Relaxed crystal structures

In3WN5 (P63/mmc), relaxed in r2SCAN:
{"group": "P6_3/mmc", "cell": {"a": 6.815, "c": 6.888}, "sites": [["In", "6h", 0.8143, 0.6286, 0.25], ["W", "2c", "1/3", "2/3", 0.25], ["N", "4f", "1/3", "2/3", 0.5531], ["N", "6h", 0.1735, 0.347, 0.25]]}

In3WN5 (P21), relaxed in r2SCAN:
{"group": "P2_1", "cell": {"a": 7.181, "b": 5.64, "c": 14.742, "beta": 97.16}, "sites": [["In", "2a", 0.0224, -0.007, 0.0709], ["In", "2a", 0.515, -0.0063, 0.0709], ["In", "2a", 0.0782, 0.5, 0.3248], ["In", "2a", 0.5832, 0.5, 0.3235], ["In", "2a", 0.1157, 0.0069, 0.4639], ["In", "2a", 0.6152, 0.0076, 0.4679], ["W", "2a", 0.7818, 0.4928, 0.1247], ["W", "2a", 0.3174, -0.0017, 0.2704], ["N", "2a", 0.9755, 0.3675, 0.0679], ["N", "2a", 0.5587, 0.3684, 0.0679], ["N", "2a", 0.7767, 0.8173, 0.1029], ["N", "2a", 0.2882, 0.9158, 0.1459], ["N", "2a", 0.3201, 0.3239, 0.2864], ["N", "2a", 0.8129, 0.4204, 0.2507], ["N", "2a", 0.1183, 0.8775, 0.3259], ["N", "2a", 0.5423, 0.8781, 0.329], ["N", "2a", 0.1133, 0.39, 0.4675], ["N", "2a", 0.6212, 0.3902, 0.4642]]}

In2WN4 (R-3), no spin, relaxed in r2SCAN:
{"group": "R-3", "cell": {"a": 15.381, "c": 10.279}, "sites": [["In", "18f", 0.0186, 0.2118, 0.0836], ["In", "18f", 0.0239, 0.2166, 0.4196], ["W", "18f", 0.2099, 0.1929, 0.2498], ["N", "18f", 0.1025, 0.2165, 0.2503], ["N", "18f", 0.3237, 0.3205, 0.2491], ["N", "18f", 0.2094, 0.1229, 0.3987], ["N", "18f", 0.205, 0.1253, 0.0986]]}

In2WN4 (P4122), no spin, relaxed in r2SCAN:
{"group": "P4_122", "cell": {"a": 6.414, "c": 8.91}, "sites": [["In", "4c", 0.257, 0.257, 0.375], ["In", "4a", 0, 0.261, 0], ["W", "4b", 0.5, 0.2318, 0], ["N", "8d", -0.0372, 0.7294, 0.2448], ["N", "8d", 0.5122, 0.2745, 0.2234]]}

In3WN5 (P21), relaxed in r2SCAN:
{"group": "P2_1", "cell": {"a": 7.163, "b": 5.68, "c": 15.431, "beta": 108.21}, "sites": [["In", "2a", 0.048, 0.0052, 0.0719], ["In", "2a", 0.5452, 0.0037, 0.0685], ["In", "2a", 0.3426, 0.5066, 0.1388], ["In", "2a", 0.8461, 0.5049, 0.1388], ["In", "2a", 0.4355, 0, 0.2801], ["In", "2a", 0.9353, -0.0031, 0.2792], ["W", "2a", 0.2283, 0.4932, 0.3353], ["W", "2a", 0.8475, 0.8519, 0.4721], ["N", "2a", 0.0464, 0.3868, 0.0676], ["N", "2a", 0.5497, 0.3859, 0.0727], ["N", "2a", 0.3464, 0.887, 0.1388], ["N", "2a", 0.8386, 0.8851, 0.1382], ["N", "2a", 0.3981, 0.3753, 0.2762], ["N", "2a", 0.9806, 0.3695, 0.2757], ["N", "2a", 0.2138, 0.8162, 0.3202], ["N", "2a", 0.729, 0.9107, 0.3479], ["N", "2a", 0.3161, 0.403, 0.459], ["N", "2a", 0.0626, 0.0418, 0.5109]]}

In3WN5 (P21), relaxed in r2SCAN:
{"group": "P2_1", "cell": {"a": 7.159, "b": 5.696, "c": 29.441, "beta": 88.98}, "sites": [["In", "2a", 0.1243, 0.5047, 0.0172], ["In", "2a", 0.6233, 0.5047, 0.0173], ["In", "2a", 0.1181, 0.0046, 0.0867], ["In", "2a", 0.619, 0.0046, 0.087], ["In", "2a", 0.8665, 0.5048, 0.1209], ["In", "2a", 0.3659, 0.5046, 0.1217], ["In", "2a", 0.8614, 0.0047, 0.1915], ["In", "2a", 0.3599, 0.0037, 0.1906], ["In", "2a", 0.1076, 0.5058, 0.2257], ["In", "2a", 0.6101, 0.505, 0.2249], ["In", "2a", 0.1007, -0.0013, 0.2958], ["In", "2a", 0.602, 0.9973, 0.2947], ["W", "2a", 0.8512, 0.4929, 0.3229], ["W", "2a", 0.3778, 0.8489, 0.391], ["W", "2a", 0.6337, 0.3468, 0.4192], ["W", "2a", 0.8773, 0.4754, 0.5144], ["N", "2a", 0.1237, 0.8858, 0.0169], ["N", "2a", 0.6237, 0.8857, 0.0172], ["N", "2a", 0.1197, 0.3857, 0.0869], ["N", "2a", 0.6177, 0.3858, 0.0871], ["N", "2a", 0.8663, 0.8861, 0.1214], ["N", "2a", 0.3657, 0.8854, 0.1209], ["N", "2a", 0.8621, 0.3855, 0.19], ["N", "2a", 0.3606, 0.3852, 0.1921], ["N", "2a", 0.111, 0.8856, 0.2254], ["N", "2a", 0.6053, 0.8844, 0.2246], ["N", "2a", 0.0642, 0.3724, 0.2941], ["N", "2a", 0.646, 0.3697, 0.293], ["N", "2a", 0.85, 0.815, 0.3152], ["N", "2a", 0.3479, 0.9071, 0.3293], ["N", "2a", 0.8435, 0.4076, 0.3844], ["N", "2a", 0.5696, 0.0352, 0.4098], ["N", "2a", 0.4445, 0.5372, 0.4005], ["N", "2a", 0.1649, 0.9178, 0.424], ["N", "2a", 0.6738, 0.3973, 0.4807], ["N", "2a", 0.0734, 0.2911, 0.495]]}

In3WN5 (P-1), relaxed in r2SCAN:
{"group": "P-1", "cell": {"a": 9.011, "b": 6.241, "c": 6.589, "alpha": 61.77, "beta": 93.58, "gamma": 74}, "sites": [["W", "2i", 0.7428, 0.0867, 0.7882], ["In", "2i", 0.1408, 0.8706, 0.7248], ["In", "2i", 0.3329, 0.3151, 0.7051], ["In", "2i", 0.5522, 0.6784, 0.767], ["N", "2i", 0.712, 0.4337, 0.6684], ["N", "2i", 0.8938, 0.945, 0.6658], ["N", "2i", 0.2023, 0.0754, 0.883], ["N", "2i", 0.3506, 0.5488, 0.8473], ["N", "2i", 0.5492, 0.0585, 0.6902]]}

In3WN5 (I-42d), relaxed in r2SCAN:
{"group": "I-42d", "cell": {"a": 5.077, "c": 45.12}, "sites": [["In", "4a", 0, 0, 0], ["In", "4b", 0, 0, 0.5], ["In", "8c", 0, 0, 0.0972], ["In", "8c", 0, 0, 0.5985], ["W", "8c", 0, 0, 0.701], ["N", "16e", 0.2881, 0.2111, 0.0252], ["N", "16e", 0.2876, 0.7831, 0.0723], ["N", "8d", 0.2404, 0.25, 0.125]]}

In2WN4 (Pmn21), no spin, relaxed in r2SCAN:
{"group": "Pmn2_1", "cell": {"a": 7.222, "b": 5.794, "c": 5.621}, "sites": [["In", "4b", 0.2539, 0.1806, 0], ["W", "2a", 0, 0.3129, 0.4999], ["N", "4b", 0.2079, 0.1697, 0.3755], ["N", "2a", 0, 0.2607, 0.8262], ["N", "2a", 0, 0.6293, 0.4253]]}

In3WN5 (Pnma), relaxed in r2SCAN:
{"group": "Pnma", "cell": {"a": 6.113, "b": 6.843, "c": 12.07}, "sites": [["In", "4c", 0.1661, 0.25, 0.1467], ["In", "8d", 0.1929, 0.5132, 0.3958], ["W", "4c", 0.3074, 0.25, 0.6301], ["N", "4c", 0.0709, 0.25, 0.9469], ["N", "4c", 0.3117, 0.25, 0.3182], ["N", "4c", 0.3922, 0.25, 0.7744], ["N", "8d", 0.1706, 0.0131, 0.5836]]}

In2WN4 (Fd-3m), no spin, relaxed in r2SCAN:
{"group": "Fd-3m", "origin": 2, "cell": {"a": 8.957}, "sites": [["W", "8a", 0.125, 0.125, 0.125], ["In", "16d", 0.5, 0.5, 0.5], ["N", "32e", 0.2465, 0.2465, 0.2465]]}
